Relaxed crystal structures

Ba15CdTi24O64 (Cm), relaxed in r2SCAN:
{"group": "Cm", "cell": {"a": 20.741, "b": 12.353, "c": 15.012, "beta": 129.08}, "sites": [["Ba", "2a", 0, 0, 0], ["Ba", "2a", 0.0502, 0, 0.5512], ["Ba", "2a", 0.2474, 0, 0.9996], ["Ba", "2a", 0.3004, 0, 0.5536], ["Ba", "2a", 0.4998, 0, 0.0002], ["Ba", "2a", 0.5509, 0, 0.5542], ["Ba", "2a", 0.8013, 0, 0.5577], ["Ba", "4b", 0.1202, 0.247, 0.4952], ["Ba", "4b", 0.1783, 0.2569, 0.0535], ["Ba", "4b", 0.3753, 0.2494, 0.4991], ["Ba", "4b", 0.4246, 0.251, 0.0557], ["Cd", "2a", 0.7451, 0, 0.9736], ["Ti", "2a", 0.0305, 0, 0.2794], ["Ti", "2a", 0.2721, 0, 0.2743], ["Ti", "2a", 0.5186, 0, 0.271], ["Ti", "2a", 0.7785, 0, 0.2855], ["Ti", "4b", 0.0251, 0.3831, 0.7773], ["Ti", "4b", 0.0264, 0.1182, 0.7787], ["Ti", "4b", 0.1498, 0.138, 0.2739], ["Ti", "4b", 0.1497, 0.3728, 0.2798], ["Ti", "4b", 0.1525, 0.2544, 0.7807], ["Ti", "4b", 0.2733, 0.1178, 0.7752], ["Ti", "4b", 0.2751, 0.3809, 0.7769], ["Ti", "4b", 0.392, 0.3711, 0.2629], ["Ti", "4b", 0.3983, 0.1339, 0.2792], ["Ti", "4b", 0.4009, 0.2491, 0.7791], ["O", "2a", 0.0086, 0, 0.6818], ["O", "2a", 0.047, 0, 0.876], ["O", "2a", 0.1444, 0, 0.3713], ["O", "2a", 0.153, 0, 0.1877], ["O", "2a", 0.2522, 0, 0.6763], ["O", "2a", 0.2936, 0, 0.873], ["O", "2a", 0.396, 0, 0.3663], ["O", "2a", 0.4013, 0, 0.1829], ["O", "2a", 0.5055, 0, 0.6796], ["O", "2a", 0.5445, 0, 0.8747], ["O", "2a", 0.6456, 0, 0.3675], ["O", "2a", 0.653, 0, 0.1923], ["O", "2a", 0.7564, 0, 0.6823], ["O", "2a", 0.7937, 0, 0.8773], ["O", "2a", 0.8846, 0, 0.1683], ["O", "2a", 0.8963, 0, 0.3682], ["O", "4b", 0.0103, 0.1066, 0.3532], ["O", "4b", 0.0151, 0.3917, 0.3633], ["O", "4b", 0.0227, 0.2513, 0.8683], ["O", "4b", 0.0312, 0.2579, 0.6916], ["O", "4b", 0.0313, 0.3923, 0.1881], ["O", "4b", 0.033, 0.1077, 0.1864], ["O", "4b", 0.1314, 0.2529, 0.1801], ["O", "4b", 0.1434, 0.1461, 0.8664], ["O", "4b", 0.1511, 0.367, 0.8732], ["O", "4b", 0.1571, 0.1433, 0.6898], ["O", "4b", 0.158, 0.3579, 0.6876], ["O", "4b", 0.1676, 0.2505, 0.3738], ["O", "4b", 0.2664, 0.1084, 0.3662], ["O", "4b", 0.2679, 0.3927, 0.3718], ["O", "4b", 0.2725, 0.2508, 0.8662], ["O", "4b", 0.278, 0.2508, 0.6857], ["O", "4b", 0.2803, 0.1078, 0.1887], ["O", "4b", 0.28, 0.3921, 0.194], ["O", "4b", 0.3727, 0.2493, 0.1726], ["O", "4b", 0.3918, 0.1419, 0.8643], ["O", "4b", 0.3927, 0.3579, 0.865], ["O", "4b", 0.4092, 0.1405, 0.6905], ["O", "4b", 0.4101, 0.3569, 0.6897], ["O", "4b", 0.4186, 0.2505, 0.3721]]}

Ba15CaTi24O64 (Cm), relaxed in r2SCAN:
{"group": "Cm", "cell": {"a": 20.697, "b": 12.357, "c": 14.935, "beta": 128.79}, "sites": [["Ba", "2a", 0, 0, 0], ["Ba", "2a", 0.0499, 0, 0.5525], ["Ba", "2a", 0.2485, 0, 0.9959], ["Ba", "2a", 0.4981, 0, 0.9955], ["Ba", "2a", 0.5524, 0, 0.5525], ["Ba", "2a", 0.749, 0, 0.9966], ["Ba", "2a", 0.8007, 0, 0.5526], ["Ba", "4b", 0.1234, 0.2502, 0.4972], ["Ba", "4b", 0.1753, 0.25, 0.0523], ["Ba", "4b", 0.3735, 0.2496, 0.4974], ["Ba", "4b", 0.4271, 0.2526, 0.0534], ["Ca", "2a", 0.3023, 0, 0.5544], ["Ti", "2a", 0.0296, 0, 0.283], ["Ti", "2a", 0.2794, 0, 0.2834], ["Ti", "2a", 0.5232, 0, 0.2721], ["Ti", "2a", 0.7726, 0, 0.2723], ["Ti", "4b", 0.0237, 0.3826, 0.7722], ["Ti", "4b", 0.0248, 0.1185, 0.7741], ["Ti", "4b", 0.15, 0.3674, 0.2758], ["Ti", "4b", 0.1509, 0.2514, 0.7746], ["Ti", "4b", 0.1536, 0.1311, 0.282], ["Ti", "4b", 0.2751, 0.1169, 0.7706], ["Ti", "4b", 0.277, 0.3818, 0.7769], ["Ti", "4b", 0.398, 0.2457, 0.7697], ["Ti", "4b", 0.3994, 0.3699, 0.2744], ["Ti", "4b", 0.3997, 0.1338, 0.2749], ["O", "2a", 0.0045, 0, 0.677], ["O", "2a", 0.0439, 0, 0.8725], ["O", "2a", 0.1518, 0, 0.3789], ["O", "2a", 0.156, 0, 0.193], ["O", "2a", 0.261, 0, 0.6739], ["O", "2a", 0.293, 0, 0.8677], ["O", "2a", 0.3979, 0, 0.3683], ["O", "2a", 0.402, 0, 0.1832], ["O", "2a", 0.5048, 0, 0.6747], ["O", "2a", 0.5434, 0, 0.8699], ["O", "2a", 0.6457, 0, 0.3638], ["O", "2a", 0.6528, 0, 0.1821], ["O", "2a", 0.7544, 0, 0.677], ["O", "2a", 0.7974, 0, 0.8752], ["O", "2a", 0.8957, 0, 0.3635], ["O", "2a", 0.9048, 0, 0.1865], ["O", "4b", 0.0163, 0.392, 0.3612], ["O", "4b", 0.0172, 0.1077, 0.3661], ["O", "4b", 0.0195, 0.2558, 0.8612], ["O", "4b", 0.0281, 0.2493, 0.6838], ["O", "4b", 0.0323, 0.3917, 0.1847], ["O", "4b", 0.0366, 0.1075, 0.1944], ["O", "4b", 0.1328, 0.2468, 0.1811], ["O", "4b", 0.1406, 0.3592, 0.8608], ["O", "4b", 0.1416, 0.1428, 0.8637], ["O", "4b", 0.1576, 0.3569, 0.6861], ["O", "4b", 0.1592, 0.1407, 0.6874], ["O", "4b", 0.1713, 0.2532, 0.3759], ["O", "4b", 0.2666, 0.3927, 0.3619], ["O", "4b", 0.2704, 0.1039, 0.3768], ["O", "4b", 0.2718, 0.2529, 0.866], ["O", "4b", 0.2778, 0.2491, 0.6838], ["O", "4b", 0.2821, 0.3921, 0.1848], ["O", "4b", 0.2826, 0.1086, 0.1922], ["O", "4b", 0.3788, 0.2496, 0.1757], ["O", "4b", 0.3922, 0.1434, 0.8638], ["O", "4b", 0.3923, 0.3582, 0.8609], ["O", "4b", 0.401, 0.1354, 0.6785], ["O", "4b", 0.4075, 0.356, 0.6853], ["O", "4b", 0.42, 0.2506, 0.3726]]}

Ba15Ti24SnO64 (Cm), relaxed in r2SCAN:
{"group": "Cm", "cell": {"a": 20.698, "b": 12.319, "c": 15.067, "beta": 128.49}, "sites": [["Ba", "2a", 0, 0, 0], ["Ba", "2a", 0.0464, 0, 0.549], ["Ba", "2a", 0.2474, 0, 0.9998], ["Ba", "2a", 0.3014, 0, 0.5487], ["Ba", "2a", 0.4959, 0, 0.9982], ["Ba", "2a", 0.545, 0, 0.5472], ["Ba", "2a", 0.7487, 0, 0.9952], ["Ba", "4b", 0.1244, 0.2534, 0.4945], ["Ba", "4b", 0.1741, 0.2511, 0.0542], ["Ba", "4b", 0.3658, 0.2652, 0.4951], ["Ba", "4b", 0.425, 0.2518, 0.0551], ["Ti", "2a", 0.0293, 0, 0.2825], ["Ti", "2a", 0.2758, 0, 0.2781], ["Ti", "2a", 0.5163, 0, 0.2649], ["Ti", "2a", 0.7648, 0, 0.2585], ["Ti", "4b", 0.02, 0.382, 0.7705], ["Ti", "4b", 0.0295, 0.1177, 0.7814], ["Ti", "4b", 0.1455, 0.2546, 0.7686], ["Ti", "4b", 0.148, 0.1338, 0.2705], ["Ti", "4b", 0.1487, 0.3718, 0.2774], ["Ti", "4b", 0.2713, 0.1175, 0.7719], ["Ti", "4b", 0.2758, 0.3786, 0.7782], ["Ti", "4b", 0.3977, 0.1363, 0.2762], ["Ti", "4b", 0.398, 0.372, 0.273], ["Ti", "4b", 0.399, 0.2484, 0.7787], ["Sn", "2a", 0.8227, 0, 0.6032], ["O", "2a", 0.0096, 0, 0.6848], ["O", "2a", 0.0524, 0, 0.8814], ["O", "2a", 0.1463, 0, 0.3694], ["O", "2a", 0.1523, 0, 0.1874], ["O", "2a", 0.2556, 0, 0.6775], ["O", "2a", 0.29, 0, 0.8686], ["O", "2a", 0.3941, 0, 0.3632], ["O", "2a", 0.4006, 0, 0.1804], ["O", "2a", 0.4975, 0, 0.6714], ["O", "2a", 0.5355, 0, 0.8641], ["O", "2a", 0.6439, 0, 0.3542], ["O", "2a", 0.6474, 0, 0.172], ["O", "2a", 0.7664, 0, 0.6819], ["O", "2a", 0.791, 0, 0.8683], ["O", "2a", 0.8919, 0, 0.358], ["O", "2a", 0.9039, 0, 0.1866], ["O", "4b", 0.0137, 0.3918, 0.3606], ["O", "4b", 0.0162, 0.1087, 0.3652], ["O", "4b", 0.0195, 0.2498, 0.862], ["O", "4b", 0.0256, 0.2452, 0.6827], ["O", "4b", 0.0282, 0.3919, 0.1827], ["O", "4b", 0.0325, 0.1075, 0.1899], ["O", "4b", 0.1247, 0.2466, 0.1729], ["O", "4b", 0.136, 0.3621, 0.8544], ["O", "4b", 0.1429, 0.1458, 0.8639], ["O", "4b", 0.1562, 0.1428, 0.6849], ["O", "4b", 0.1563, 0.3606, 0.6838], ["O", "4b", 0.1695, 0.2528, 0.3709], ["O", "4b", 0.2595, 0.3884, 0.3414], ["O", "4b", 0.2669, 0.1098, 0.3632], ["O", "4b", 0.2686, 0.2542, 0.8619], ["O", "4b", 0.2782, 0.2515, 0.6871], ["O", "4b", 0.2802, 0.3935, 0.1759], ["O", "4b", 0.2807, 0.1084, 0.1862], ["O", "4b", 0.3803, 0.2504, 0.1787], ["O", "4b", 0.3902, 0.1424, 0.8623], ["O", "4b", 0.392, 0.3569, 0.8679], ["O", "4b", 0.4033, 0.1501, 0.6822], ["O", "4b", 0.4069, 0.3728, 0.6975], ["O", "4b", 0.414, 0.2521, 0.3701]]}

Ba15SrTi24O64 (Cm), relaxed in r2SCAN:
{"group": "Cm", "cell": {"a": 20.701, "b": 12.363, "c": 14.968, "beta": 128.73}, "sites": [["Ba", "2a", 0, 0, 0], ["Ba", "2a", 0.051, 0, 0.5539], ["Ba", "2a", 0.2491, 0, 0.9981], ["Ba", "2a", 0.4989, 0, 0.9976], ["Ba", "2a", 0.5523, 0, 0.5538], ["Ba", "2a", 0.7494, 0, 0.998], ["Ba", "2a", 0.8013, 0, 0.5541], ["Ba", "4b", 0.1241, 0.2502, 0.4986], ["Ba", "4b", 0.1761, 0.2501, 0.0536], ["Ba", "4b", 0.3743, 0.2504, 0.4988], ["Ba", "4b", 0.4271, 0.2517, 0.0542], ["Sr", "2a", 0.3017, 0, 0.5532], ["Ti", "2a", 0.0294, 0, 0.2824], ["Ti", "2a", 0.2787, 0, 0.282], ["Ti", "2a", 0.5232, 0, 0.2733], ["Ti", "2a", 0.7735, 0, 0.2741], ["Ti", "4b", 0.0243, 0.3823, 0.7743], ["Ti", "4b", 0.0254, 0.1183, 0.7758], ["Ti", "4b", 0.1505, 0.368, 0.2774], ["Ti", "4b", 0.1511, 0.251, 0.7765], ["Ti", "4b", 0.1523, 0.1318, 0.2792], ["Ti", "4b", 0.2755, 0.1173, 0.7738], ["Ti", "4b", 0.2764, 0.3818, 0.7772], ["Ti", "4b", 0.4003, 0.134, 0.2763], ["Ti", "4b", 0.3995, 0.2478, 0.7737], ["Ti", "4b", 0.4, 0.37, 0.2756], ["O", "2a", 0.0056, 0, 0.6787], ["O", "2a", 0.045, 0, 0.874], ["O", "2a", 0.1498, 0, 0.3748], ["O", "2a", 0.1554, 0, 0.1913], ["O", "2a", 0.2592, 0, 0.6771], ["O", "2a", 0.2941, 0, 0.8711], ["O", "2a", 0.3978, 0, 0.3685], ["O", "2a", 0.4031, 0, 0.1847], ["O", "2a", 0.5052, 0, 0.6769], ["O", "2a", 0.5441, 0, 0.8719], ["O", "2a", 0.6464, 0, 0.365], ["O", "2a", 0.6536, 0, 0.1843], ["O", "2a", 0.7551, 0, 0.6783], ["O", "2a", 0.7965, 0, 0.8751], ["O", "2a", 0.8964, 0, 0.3653], ["O", "2a", 0.9047, 0, 0.1876], ["O", "4b", 0.0169, 0.392, 0.363], ["O", "4b", 0.0177, 0.1078, 0.3663], ["O", "4b", 0.0209, 0.2532, 0.8643], ["O", "4b", 0.0289, 0.2494, 0.6857], ["O", "4b", 0.0329, 0.3919, 0.1867], ["O", "4b", 0.0356, 0.1076, 0.1927], ["O", "4b", 0.1322, 0.2481, 0.1808], ["O", "4b", 0.1416, 0.3587, 0.8629], ["O", "4b", 0.1425, 0.1426, 0.8649], ["O", "4b", 0.1582, 0.3573, 0.6876], ["O", "4b", 0.1593, 0.1413, 0.6886], ["O", "4b", 0.1709, 0.2521, 0.3755], ["O", "4b", 0.2672, 0.3925, 0.3635], ["O", "4b", 0.2696, 0.1058, 0.3724], ["O", "4b", 0.2721, 0.252, 0.8668], ["O", "4b", 0.2787, 0.2495, 0.6856], ["O", "4b", 0.2833, 0.1083, 0.1914], ["O", "4b", 0.2828, 0.3922, 0.1869], ["O", "4b", 0.3799, 0.2501, 0.1777], ["O", "4b", 0.3927, 0.1431, 0.8649], ["O", "4b", 0.3926, 0.3583, 0.8629], ["O", "4b", 0.4048, 0.1389, 0.6835], ["O", "4b", 0.4084, 0.3571, 0.6876], ["O", "4b", 0.4203, 0.2506, 0.3737]]}
